Relaxed crystal structures

BeAl2SiN4 (Pmn21), relaxed in HSE06:
{"group": "Pmn2_1", "cell": {"a": 5.99, "b": 5.183, "c": 4.812}, "sites": [["Be", "2a", 0, 0.1591, 0], ["Si", "2a", 0, 0.8369, 0.4976], ["Al", "4b", 0.2494, 0.3275, 0.4942], ["N", "2a", 0, 0.1488, 0.3674], ["N", "2a", 0, 0.8433, 0.8606], ["N", "4b", 0.2565, 0.3226, 0.8876]]}
